Relaxed crystal structures

MgB2C (Amm2), relaxed in r2SCAN:
{"group": "Amm2", "cell": {"a": 3.583, "b": 8.609, "c": 4.923}, "sites": [["Mg", "4d", 0, 0.3364, 0], ["B", "2b", 0.5, 0, 0.336], ["B", "2b", 0.5, 0, 0.6871], ["B", "4e", 0.5, 0.1702, 0.1603], ["C", "4e", 0.5, 0.1684, 0.8326]]}

Mg2B2N (R-3m), relaxed in r2SCAN:
{"group": "R-3m", "cell": {"a": 3.099, "c": 18.175}, "sites": [["Mg", "6c", 0, 0, 0.1069], ["B", "6c", 0, 0, 0.3345], ["N", "3b", 0, 0, 0.5]]}

Mg2BeB3CN (P3m1), relaxed in r2SCAN:
{"group": "P3m1", "cell": {"a": 2.95, "c": 8.759}, "sites": [["Mg", "1a", 0, 0, 0.2028], ["Mg", "1a", 0, 0, 0.8011], ["B", "1b", "1/3", "2/3", 0.0029], ["B", "1c", "2/3", "1/3", 0.0048], ["N", "1b", "1/3", "2/3", 0.3676], ["Be", "1c", "2/3", "1/3", 0.4194], ["B", "1b", "1/3", "2/3", 0.578], ["C", "1c", "2/3", "1/3", 0.6225]]}

Mg3AlB6O (R3m), relaxed in r2SCAN:
{"group": "R3m", "cell": {"a": 3.031, "c": 38.16}, "sites": [["Mg", "3a", 0, 0, 0.0326], ["Al", "3a", 0, 0, 0.1214], ["Mg", "3a", 0, 0, 0.2099], ["Mg", "3a", 0, 0, 0.3009], ["B", "3a", 0, 0, 0.413], ["B", "3a", 0, 0, 0.7473], ["B", "3a", 0, 0, 0.496], ["B", "3a", 0, 0, 0.8288], ["B", "3a", 0, 0, 0.5883], ["B", "3a", 0, 0, 0.9222], ["O", "3a", 0, 0, 0.6674]]}

Mg2BeSiB2C2 (P3m1), relaxed in r2SCAN:
{"group": "P3m1", "cell": {"a": 3.105, "c": 9.165}, "sites": [["Mg", "1a", 0, 0, 0.1987], ["Mg", "1a", 0, 0, 0.8175], ["B", "1b", "1/3", "2/3", 0.0011], ["B", "1c", "2/3", "1/3", 0.0032], ["C", "1b", "1/3", "2/3", 0.3605], ["Be", "1c", "2/3", "1/3", 0.3875], ["Si", "1b", "1/3", "2/3", 0.5629], ["C", "1c", "2/3", "1/3", 0.6338]]}

MgBeBN (P-3m1), relaxed in r2SCAN:
{"group": "P-3m1", "cell": {"a": 2.994, "c": 17.184}, "sites": [["Mg", "1a", 0, 0, 0], ["Mg", "2c", 0, 0, 0.2055], ["Mg", "1b", 0, 0, 0.5], ["B", "2d", "1/3", "2/3", 0.1024], ["B", "2d", "1/3", "2/3", 0.8968], ["N", "2d", "1/3", "2/3", 0.2887], ["N", "2d", "1/3", "2/3", 0.5812], ["Be", "2d", "1/3", "2/3", 0.3908], ["Be", "2d", "1/3", "2/3", 0.6837]]}

MgBeBN (P63/mmc), relaxed in r2SCAN:
{"group": "P6_3/mmc", "cell": {"a": 2.999, "c": 17.155}, "sites": [["Mg", "4e", 0, 0, 0.1483], ["B", "2c", "1/3", "2/3", 0.25], ["B", "2d", "1/3", "2/3", 0.75], ["N", "4f", "1/3", "2/3", 0.0651], ["Be", "4f", "1/3", "2/3", 0.9625]]}
